Relaxed structures: amorphous Er0.5Si0.5O1.5N0.17 on 4H-SiC

The learned potential PET-MAD made the insulator by melting and quenching. DFT then relaxed each cell, the stacks only partly.

A periodic stack with two interfaces, and hydrogen caps where the channel is cut (C120Er19H24N7O68Si139), relaxed in r2SCAN:
377
Lattice="9.2284 5.328 0 -9.2284 5.328 0 0 0 44.7108" pbc="T T T"
Si -6.132 5.337 0.014
Si 6.129 5.332 0.119
Si 9.198 5.329 0.081
Si -1.562 8.012 0.057
C 1.54 4.476 0.492
C -3.079 1.792 0.598
C 0.002 1.789 0.591
C 3.063 1.791 0.614
C -4.606 4.445 0.627
C -1.536 4.448 0.582
C -7.697 4.452 0.61
C -3.093 7.126 0.621
C 3.093 7.133 0.611
C 4.604 4.446 0.659
C 7.672 4.45 0.7
C -0.014 7.128 0.659
Si -3.077 1.785 2.495
Si 0.001 1.78 2.495
Si 3.072 1.777 2.501
Si -7.689 4.442 2.509
Si -4.611 4.436 2.503
Si -1.537 4.439 2.483
Si 1.538 4.446 2.474
Si 4.61 4.44 2.527
Si -3.081 7.106 2.506
Si -0.005 7.105 2.529
Si 3.084 7.11 2.5
Si 7.686 4.439 2.556
C -1.538 0.888 3.142
C 1.538 0.888 3.142
C -6.152 3.552 3.142
C -3.076 3.552 3.142
C 0 3.552 3.142
C 3.076 3.552 3.142
C 6.152 3.552 3.142
C -4.614 6.216 3.142
C -1.538 6.216 3.142
C 1.538 6.216 3.142
C 4.614 6.216 3.142
C 0 8.88 3.142
Si -1.538 0.888 5.036
Si 1.538 0.888 5.036
Si -6.152 3.552 5.036
Si -3.076 3.552 5.036
Si 0 3.552 5.036
Si 3.076 3.552 5.036
Si 6.152 3.552 5.036
Si -4.614 6.216 5.036
Si -1.538 6.216 5.036
Si 1.538 6.216 5.036
Si 4.614 6.216 5.036
Si 0 8.88 5.036
C -3.076 1.776 5.666
C 0 1.776 5.666
C 3.076 1.776 5.666
C -7.69 4.44 5.666
C -4.614 4.44 5.666
C -1.538 4.44 5.666
C 1.538 4.44 5.666
C 4.614 4.44 5.666
C 7.69 4.44 5.666
C -3.076 7.104 5.666
C 0 7.104 5.666
C 3.076 7.104 5.666
Si -3.076 1.776 7.554
Si 0 1.776 7.554
Si 3.076 1.776 7.554
Si -7.69 4.44 7.554
Si -4.614 4.44 7.554
Si -1.538 4.44 7.554
Si 1.538 4.44 7.554
Si 4.614 4.44 7.554
Si 7.69 4.44 7.554
Si -3.076 7.104 7.554
Si 0 7.104 7.554
Si 3.076 7.104 7.554
C 0 0 8.178
C -4.614 2.664 8.178
C -1.538 2.664 8.178
C 1.538 2.664 8.178
C 4.614 2.664 8.178
C -6.152 5.328 8.178
C -3.076 5.328 8.178
C 0 5.328 8.178
C 3.076 5.328 8.178
C 6.152 5.328 8.178
C -1.538 7.992 8.178
C 1.538 7.992 8.178
Si 0 0 10.071
Si -4.614 2.664 10.071
Si -1.538 2.664 10.071
Si 1.538 2.664 10.071
Si 4.614 2.664 10.071
Si -6.152 5.328 10.071
Si -3.076 5.328 10.071
Si 0 5.328 10.071
Si 3.076 5.328 10.071
Si 6.152 5.328 10.071
Si -1.538 7.992 10.071
Si 1.538 7.992 10.071
C -3.076 1.776 10.702
C 0 1.776 10.702
C 3.076 1.776 10.702
C -7.69 4.44 10.702
C -4.614 4.44 10.702
C -1.538 4.44 10.702
C 1.538 4.44 10.702
C 4.614 4.44 10.702
C 7.69 4.44 10.702
C -3.076 7.104 10.702
C 0 7.104 10.702
C 3.076 7.104 10.702
H -3.076 1.776 11.772
H 0 1.776 11.772
H 3.076 1.776 11.772
H -7.69 4.44 11.772
H -4.614 4.44 11.772
H -1.538 4.44 11.772
H 1.538 4.44 11.772
H 4.614 4.44 11.772
H 7.69 4.44 11.772
H -3.076 7.104 11.772
H 0 7.104 11.772
H 3.076 7.104 11.772
H -3.076 1.776 15.632
H 0 1.776 15.632
H 3.076 1.776 15.632
H -7.69 4.44 15.632
H -4.614 4.44 15.632
H -1.538 4.44 15.632
H 1.538 4.44 15.632
H 4.614 4.44 15.632
H 7.69 4.44 15.632
H -3.076 7.104 15.632
H 0 7.104 15.632
H 3.076 7.104 15.632
C -3.076 1.776 16.702
C 0 1.776 16.702
C 3.076 1.776 16.702
C -7.69 4.44 16.702
C -4.614 4.44 16.702
C -1.538 4.44 16.702
C 1.538 4.44 16.702
C 4.614 4.44 16.702
C 7.69 4.44 16.702
C -3.076 7.104 16.702
C 0 7.104 16.702
C 3.076 7.104 16.702
Si 0 0 17.333
Si -4.614 2.664 17.333
Si -1.538 2.664 17.333
Si 1.538 2.664 17.333
Si 4.614 2.664 17.333
Si -6.152 5.328 17.333
Si -3.076 5.328 17.333
Si 0 5.328 17.333
Si 3.076 5.328 17.333
Si 6.152 5.328 17.333
Si -1.538 7.992 17.333
Si 1.538 7.992 17.333
C 0 0 19.227
C -4.614 2.664 19.227
C -1.538 2.664 19.227
C 1.538 2.664 19.227
C 4.614 2.664 19.227
C -6.152 5.328 19.227
C -3.076 5.328 19.227
C 0 5.328 19.227
C 3.076 5.328 19.227
C 6.152 5.328 19.227
C -1.538 7.992 19.227
C 1.538 7.992 19.227
Si -3.076 1.776 19.85
Si 0 1.776 19.85
Si 3.076 1.776 19.85
Si -7.69 4.44 19.85
Si -4.614 4.44 19.85
Si -1.538 4.44 19.85
Si 1.538 4.44 19.85
Si 4.614 4.44 19.85
Si 7.69 4.44 19.85
Si -3.076 7.104 19.85
Si 0 7.104 19.85
Si 3.076 7.104 19.85
C -3.076 1.776 21.738
C 0 1.776 21.738
C 3.076 1.776 21.738
C -7.69 4.44 21.738
C -4.614 4.44 21.738
C -1.538 4.44 21.738
C 1.538 4.44 21.738
C 4.614 4.44 21.738
C 7.69 4.44 21.738
C -3.076 7.104 21.738
C 0 7.104 21.738
C 3.076 7.104 21.738
Si -1.538 0.888 22.369
Si 1.538 0.888 22.369
Si -6.152 3.552 22.369
Si -3.076 3.552 22.369
Si 0 3.552 22.369
Si 3.076 3.552 22.369
Si 6.152 3.552 22.369
Si -4.614 6.216 22.369
Si -1.538 6.216 22.369
Si 1.538 6.216 22.369
Si 4.614 6.216 22.369
Si 0 8.88 22.369
C -1.538 0.888 24.262
C 1.538 0.888 24.262
C -6.152 3.552 24.262
C -3.076 3.552 24.262
C 0 3.552 24.262
C 3.076 3.552 24.262
C 6.152 3.552 24.262
C -4.614 6.216 24.262
C -1.538 6.216 24.262
C 1.538 6.216 24.262
C 4.614 6.216 24.262
C 0 8.88 24.262
Si -0.001 1.77 24.866
Si -4.609 4.44 24.931
Si -1.541 4.44 24.857
Si 1.542 4.433 24.861
Si 4.62 4.436 24.86
Si 7.688 4.439 24.91
Si -6.146 7.103 24.883
Si -3.079 7.093 24.924
Si -0.005 7.112 24.904
Si 3.08 7.105 24.906
Si 6.148 7.1 24.905
Si 1.537 9.749 24.912
C 0.001 1.753 26.74
C -1.521 4.422 26.722
C 1.551 4.416 26.748
C 4.629 4.419 26.715
C 7.673 4.438 26.837
C -6.141 7.095 26.772
C -0.022 7.108 26.793
C 3.093 7.085 26.787
C 6.151 7.098 26.817
C 1.537 9.712 26.822
C -4.591 4.435 26.898
C -3.088 7.075 26.867
Si -1.523 2.648 27.341
Si 0.022 5.328 27.274
Si 3.102 5.3 27.312
Si 1.537 2.637 27.35
Si 4.597 2.683 27.415
Si -6.167 5.314 27.405
Si 6.11 5.324 27.406
Si -0.005 10.633 27.369
Si -2.999 5.286 27.463
Si 1.545 7.891 27.523
Si -1.556 7.991 27.522
Si 4.605 7.964 27.531
O 3.196 5.096 28.94
O 0.023 5.167 28.927
O 1.504 2.42 29.002
O -1.427 2.83 28.988
O -6.406 5.467 29.043
O 0.1 0.142 29.052
O 4.564 2.912 29.091
O 5.86 5.28 29.066
O 1.552 7.571 29.101
O -1.706 8.05 29.116
O 4.603 7.955 29.13
O -2.572 5.183 29.18
Si 1.491 0.894 29.59
Si -1.171 4.285 29.672
Si 4.578 4.473 29.883
Er 1.641 5.961 30.539
Er -3.025 7.089 30.593
Er 7.425 5.206 31.011
O 5.687 3.877 31.084
O -0.525 4.21 31.105
O 1.346 0.81 31.156
O 3.679 5.128 31.165
Er 4.601 7.885 31.233
O 6.353 6.757 31.69
O -4.672 4.611 31.778
O -1.333 7.27 31.806
O 2.492 7.519 31.955
O -4.607 7.155 32.255
Si 1.523 1.454 32.638
O 2.099 2.953 32.686
Er 4.156 3.875 32.907
O 1.338 5.517 32.929
Si -5.002 5.693 32.914
O -1.303 9.586 33.01
O -0.004 1.577 33.15
Er -0.068 3.844 33.217
O -1.894 4.819 33.246
Si -1.079 7.981 33.22
O -6.658 5.762 33.381
Si 1.794 7.021 33.353
O 0.443 7.821 33.778
O 5.667 4.992 34.314
Si -2.679 5.605 34.338
N -4.33 5.513 34.433
O -2.118 7.25 34.367
Er 7.892 5.881 34.588
O 2.873 7.149 34.556
O -1.272 2.791 35.319
O 3.527 4.153 35.332
O -8.758 5.426 35.634
Si 4.95 4.912 35.761
Er -6.46 5.518 35.754
O -2.136 5.184 35.885
O 1.613 2.466 36.059
Si 3.145 7.307 36.187
Si 2.998 3.102 36.517
O -5.79 3.558 36.548
Si -1.86 3.699 36.509
N 4.622 6.418 36.488
O -5.19 7.207 36.475
Er -2.957 7.23 36.667
O 5.771 4 36.829
O 7.325 6.113 36.913
O 1.927 6.772 37.053
Er 0.206 1.343 37.289
O -3.124 3.055 37.421
Si 5.94 6.704 37.543
O -0.735 3.838 37.684
O 2.972 3.905 37.929
O -1.255 7.75 37.852
O -6.963 5.697 38.028
O -3.597 5.727 38.098
Er -4.968 4.047 38.61
Er 0.648 7.226 38.706
O -0.049 10.332 38.809
Er 7.128 4.199 38.898
O 5.836 6.09 39.027
Si -0.637 4.248 39.303
Si -7.724 5.002 39.333
Si 2.402 4.348 39.368
O 2.177 8.794 39.361
N 0.835 5.014 39.484
Si -3.197 6.233 39.592
O -3.209 7.811 39.791
O -1.861 5.236 39.909
O -0.888 2.872 40.092
O 3.261 5.426 40.267
O -4.516 2.858 40.435
O 2.344 3.108 40.448
O -4.385 5.515 40.472
O 0.031 7.42 40.792
N -7.468 5.595 40.853
O 7.391 4.992 41.006
Er 4.988 6.192 41.283
Er -0.014 1.572 41.594
Er -5.72 6.923 41.602
Er -2.851 3.868 41.705
Er 2.816 9.002 41.685
Er 1.701 4.694 41.957
Si -0.025 7.356 42.376
Si 7.557 4.446 42.508
N -1.525 2.625 42.878
O -4.588 2.699 42.979
O 1.526 2.669 42.964
O 3.331 5.437 43.03
O -0.061 5.706 42.987
N 1.444 7.91 43.002
N -1.421 8.166 43.011
O 4.509 2.723 43.069
O -6.084 5.307 43.097
O 8.899 5.265 43.122
O -3.092 5.38 43.079
O 6.21 5.152 43.161
Si -4.601 2.687 44.648
Si -1.542 2.664 44.563
Si 1.536 2.656 44.653
Si 4.598 2.684 44.67
Si -3.085 5.356 44.683
Si -0.048 5.394 44.705
Si 3.149 5.382 44.677
Si 1.539 7.993 44.703

A periodic stack with two interfaces, and hydrogen caps where the channel is cut (C120Er19H24N7O68Si139), relaxed in r2SCAN:
377
Lattice="9.2284 5.328 0 -9.2284 5.328 0 0 0 45.4466" pbc="T T T"
Si 3.066 5.309 0.042
Si 1.516 7.997 0.049
Si -3.068 5.322 0.106
Si 0.013 5.325 0.102
C 0.01 1.783 0.543
C -1.541 9.759 0.526
C -3.047 1.795 0.612
C -4.625 4.419 0.583
C 1.543 4.409 0.636
C 4.631 4.443 0.591
C -6.145 7.072 0.587
C -3.069 7.102 0.634
C 0.001 7.103 0.638
C 3.072 7.104 0.608
C -1.53 4.448 0.712
C 1.525 9.764 0.675
Si -3.069 1.779 2.507
Si 0.003 1.776 2.485
Si -7.694 4.441 2.532
Si -4.621 4.436 2.507
Si 1.54 4.428 2.522
Si 4.622 4.438 2.494
Si -6.152 7.095 2.49
Si -3.073 7.107 2.511
Si -0.004 7.106 2.521
Si 3.076 7.105 2.511
Si -1.541 9.763 2.473
Si -1.537 4.439 2.558
C -1.538 0.888 3.142
C 1.538 0.888 3.142
C -6.152 3.552 3.142
C -3.076 3.552 3.142
C 0 3.552 3.142
C 3.076 3.552 3.142
C 6.152 3.552 3.142
C -4.614 6.216 3.142
C -1.538 6.216 3.142
C 1.538 6.216 3.142
C 4.614 6.216 3.142
C 0 8.88 3.142
Si -1.538 0.888 5.036
Si 1.538 0.888 5.036
Si -6.152 3.552 5.036
Si -3.076 3.552 5.036
Si 0 3.552 5.036
Si 3.076 3.552 5.036
Si 6.152 3.552 5.036
Si -4.614 6.216 5.036
Si -1.538 6.216 5.036
Si 1.538 6.216 5.036
Si 4.614 6.216 5.036
Si 0 8.88 5.036
C -3.076 1.776 5.666
C 0 1.776 5.666
C 3.076 1.776 5.666
C -7.69 4.44 5.666
C -4.614 4.44 5.666
C -1.538 4.44 5.666
C 1.538 4.44 5.666
C 4.614 4.44 5.666
C 7.69 4.44 5.666
C -3.076 7.104 5.666
C 0 7.104 5.666
C 3.076 7.104 5.666
Si -3.076 1.776 7.554
Si 0 1.776 7.554
Si 3.076 1.776 7.554
Si -7.69 4.44 7.554
Si -4.614 4.44 7.554
Si -1.538 4.44 7.554
Si 1.538 4.44 7.554
Si 4.614 4.44 7.554
Si 7.69 4.44 7.554
Si -3.076 7.104 7.554
Si 0 7.104 7.554
Si 3.076 7.104 7.554
C 0 0 8.178
C -4.614 2.664 8.178
C -1.538 2.664 8.178
C 1.538 2.664 8.178
C 4.614 2.664 8.178
C -6.152 5.328 8.178
C -3.076 5.328 8.178
C 0 5.328 8.178
C 3.076 5.328 8.178
C 6.152 5.328 8.178
C -1.538 7.992 8.178
C 1.538 7.992 8.178
Si 0 0 10.071
Si -4.614 2.664 10.071
Si -1.538 2.664 10.071
Si 1.538 2.664 10.071
Si 4.614 2.664 10.071
Si -6.152 5.328 10.071
Si -3.076 5.328 10.071
Si 0 5.328 10.071
Si 3.076 5.328 10.071
Si 6.152 5.328 10.071
Si -1.538 7.992 10.071
Si 1.538 7.992 10.071
C -3.076 1.776 10.702
C 0 1.776 10.702
C 3.076 1.776 10.702
C -7.69 4.44 10.702
C -4.614 4.44 10.702
C -1.538 4.44 10.702
C 1.538 4.44 10.702
C 4.614 4.44 10.702
C 7.69 4.44 10.702
C -3.076 7.104 10.702
C 0 7.104 10.702
C 3.076 7.104 10.702
H -3.076 1.776 11.772
H 0 1.776 11.772
H 3.076 1.776 11.772
H -7.69 4.44 11.772
H -4.614 4.44 11.772
H -1.538 4.44 11.772
H 1.538 4.44 11.772
H 4.614 4.44 11.772
H 7.69 4.44 11.772
H -3.076 7.104 11.772
H 0 7.104 11.772
H 3.076 7.104 11.772
H -3.076 1.776 15.632
H 0 1.776 15.632
H 3.076 1.776 15.632
H -7.69 4.44 15.632
H -4.614 4.44 15.632
H -1.538 4.44 15.632
H 1.538 4.44 15.632
H 4.614 4.44 15.632
H 7.69 4.44 15.632
H -3.076 7.104 15.632
H 0 7.104 15.632
H 3.076 7.104 15.632
C -3.076 1.776 16.702
C 0 1.776 16.702
C 3.076 1.776 16.702
C -7.69 4.44 16.702
C -4.614 4.44 16.702
C -1.538 4.44 16.702
C 1.538 4.44 16.702
C 4.614 4.44 16.702
C 7.69 4.44 16.702
C -3.076 7.104 16.702
C 0 7.104 16.702
C 3.076 7.104 16.702
Si 0 0 17.333
Si -4.614 2.664 17.333
Si -1.538 2.664 17.333
Si 1.538 2.664 17.333
Si 4.614 2.664 17.333
Si -6.152 5.328 17.333
Si -3.076 5.328 17.333
Si 0 5.328 17.333
Si 3.076 5.328 17.333
Si 6.152 5.328 17.333
Si -1.538 7.992 17.333
Si 1.538 7.992 17.333
C 0 0 19.227
C -4.614 2.664 19.227
C -1.538 2.664 19.227
C 1.538 2.664 19.227
C 4.614 2.664 19.227
C -6.152 5.328 19.227
C -3.076 5.328 19.227
C 0 5.328 19.227
C 3.076 5.328 19.227
C 6.152 5.328 19.227
C -1.538 7.992 19.227
C 1.538 7.992 19.227
Si -3.076 1.776 19.85
Si 0 1.776 19.85
Si 3.076 1.776 19.85
Si -7.69 4.44 19.85
Si -4.614 4.44 19.85
Si -1.538 4.44 19.85
Si 1.538 4.44 19.85
Si 4.614 4.44 19.85
Si 7.69 4.44 19.85
Si -3.076 7.104 19.85
Si 0 7.104 19.85
Si 3.076 7.104 19.85
C -3.076 1.776 21.738
C 0 1.776 21.738
C 3.076 1.776 21.738
C -7.69 4.44 21.738
C -4.614 4.44 21.738
C -1.538 4.44 21.738
C 1.538 4.44 21.738
C 4.614 4.44 21.738
C 7.69 4.44 21.738
C -3.076 7.104 21.738
C 0 7.104 21.738
C 3.076 7.104 21.738
Si -1.538 0.888 22.369
Si 1.538 0.888 22.369
Si -6.152 3.552 22.369
Si -3.076 3.552 22.369
Si 0 3.552 22.369
Si 3.076 3.552 22.369
Si 6.152 3.552 22.369
Si -4.614 6.216 22.369
Si -1.538 6.216 22.369
Si 1.538 6.216 22.369
Si 4.614 6.216 22.369
Si 0 8.88 22.369
C -1.538 0.888 24.262
C 1.538 0.888 24.262
C -6.152 3.552 24.262
C -3.076 3.552 24.262
C 0 3.552 24.262
C 3.076 3.552 24.262
C 6.152 3.552 24.262
C -4.614 6.216 24.262
C -1.538 6.216 24.262
C 1.538 6.216 24.262
C 4.614 6.216 24.262
C 0 8.88 24.262
Si -3.064 1.781 24.878
Si 0.002 1.784 24.914
Si 3.076 1.775 24.905
Si -4.616 4.443 24.868
Si -1.534 4.422 24.899
Si 1.539 4.449 24.915
Si 4.597 4.437 24.927
Si -3.087 7.107 24.88
Si 0.006 7.103 24.881
Si 3.067 7.099 24.924
Si -1.536 9.767 24.889
Si 1.537 9.765 24.877
C -4.613 4.446 26.748
C 1.527 9.759 26.721
C -3.052 1.787 26.763
C 0.014 1.796 26.817
C -1.54 4.405 26.81
C 4.577 4.436 26.846
C 1.523 4.471 26.815
C 7.689 4.45 26.812
C -6.152 7.096 26.788
C -3.1 7.109 26.766
C -0.007 7.106 26.766
C 3.054 7.114 26.842
Si -4.615 2.677 27.299
Si -3.088 5.321 27.33
Si 6.123 5.335 27.315
Si -1.552 7.985 27.305
Si 1.566 2.694 27.428
Si -9.175 5.347 27.408
Si -6.181 5.298 27.372
Si -0.019 5.336 27.374
Si -1.501 2.627 27.539
Si 4.584 2.646 27.493
Si 1.507 8.031 27.461
Si 3.019 5.351 27.629
O -4.427 2.659 28.957
O 1.675 2.809 29.031
O -6.187 5.155 28.968
O -9.081 5.354 29.005
O -2.923 5.429 28.982
O 6.042 5.537 28.994
O -1.546 7.803 29.002
O 4.557 2.634 29.145
O -0.254 5.439 29.09
O 1.371 8.116 29.082
N 2.911 5.356 29.339
N -1.66 2.442 29.36
Si -1.647 6.24 29.603
Si 6.025 7.094 29.652
Er 4.606 4.483 30.374
Er -6.479 6.637 30.447
Er -0.363 9.278 30.428
Er 1.309 4.379 30.648
Er 3.001 8.321 30.583
Si -0.811 1.907 30.934
O 0.76 2.153 31.149
O -1.854 6.33 31.135
O 5.394 6.921 31.1
O 7.941 5.736 31.245
O -5.327 4.889 31.422
O 3.101 3.262 31.584
O 1.164 8.81 31.76
Er -3.282 4.794 31.871
O -1.395 3.119 31.995
O 2.985 6.806 32.181
O 5.023 4.442 32.574
O 0.184 5.747 32.785
Si 3.803 3.489 33.1
Er 4.878 6.569 33.237
Er 1.381 7.483 33.4
O -3.348 3.256 33.49
Si -1.726 3.02 33.681
N -2.651 5.941 33.69
O -4.935 7.379 33.702
O -1.689 1.442 34.047
Si -0.968 5.68 33.997
O 2.784 4.231 34.075
Si -3.968 6.394 34.602
N -0.808 4.067 34.697
O 3.431 7.687 34.734
O -0.439 6.975 34.904
O 1.669 9.553 34.977
O 1.201 1.58 35.078
O -5.023 5.132 35.156
O 5.615 5.444 35.212
Si -6.019 3.827 35.422
Si 7.104 6.097 35.494
Er 1.417 3.646 35.617
Si -8.437 5.492 35.701
N 8.377 5.024 35.866
O -3.592 7.013 36.074
Er -1.567 8.232 36.245
O -2.576 1.935 36.542
Er 4.273 6.56 36.68
O -5.794 3.538 36.999
O 2.972 4.828 37.011
O -7.624 5.521 37.217
O 0.581 2.678 37.546
Er -1.485 3.6 37.526
Er -4.834 5.617 37.505
O 0.231 8.101 37.484
O -0.264 5.421 37.865
O -3.382 4.353 38.172
Si 1.347 1.483 38.291
Si -0.33 6.888 38.456
O -1.959 7.341 38.471
N 2.891 1.95 38.84
O 4.284 6.597 38.818
O 5.513 3.835 39.007
Er 3.508 4.426 39.005
Er 1.405 9.229 39.161
O -1.857 2.483 39.312
O 0.491 0.574 39.388
Er -3.91 2.915 39.699
O -5.805 4.758 39.677
Si -2.971 7.905 39.69
O 0.395 7.352 39.818
Si -5.688 6.375 40.158
N -4.061 6.747 40.309
Er -0.967 1.442 40.812
O -2.026 8.206 41.005
O 0.471 2.734 41.485
O 2.882 3.849 41.605
O -6.511 6.61 41.579
O 1.155 9.34 41.594
O -2.918 2.104 41.676
O 1.696 6.152 41.706
O -1.553 5.375 41.821
O 4.319 5.979 41.835
Er -0.043 7.264 41.972
Si 1.919 2.603 42.13
Si 2.892 5.35 42.29
Er -3.245 7.001 42.425
Si 5.407 6.719 42.792
Si 1.483 9.692 43.123
Si -1.469 4.612 43.216
O 1.724 2.635 43.747
O 6.157 5.608 43.745
O -1.53 7.796 43.727
O -1.482 3.058 43.791
O -6.377 5.016 43.781
O -8.995 5.247 43.766
O 4.686 7.807 43.785
O -4.555 7.898 43.799
O 1.379 8.174 43.839
O -2.893 5.232 43.896
O -0.134 5.293 43.904
O 2.972 5.27 43.886
Si -1.539 7.951 45.347
Si 1.585 2.648 45.374
Si -1.517 2.722 45.441
Si -9.212 5.32 45.418
Si -6.182 5.283 45.422
Si 6.158 5.36 45.392
Si -4.603 7.973 45.394
Si 4.627 7.961 45.427
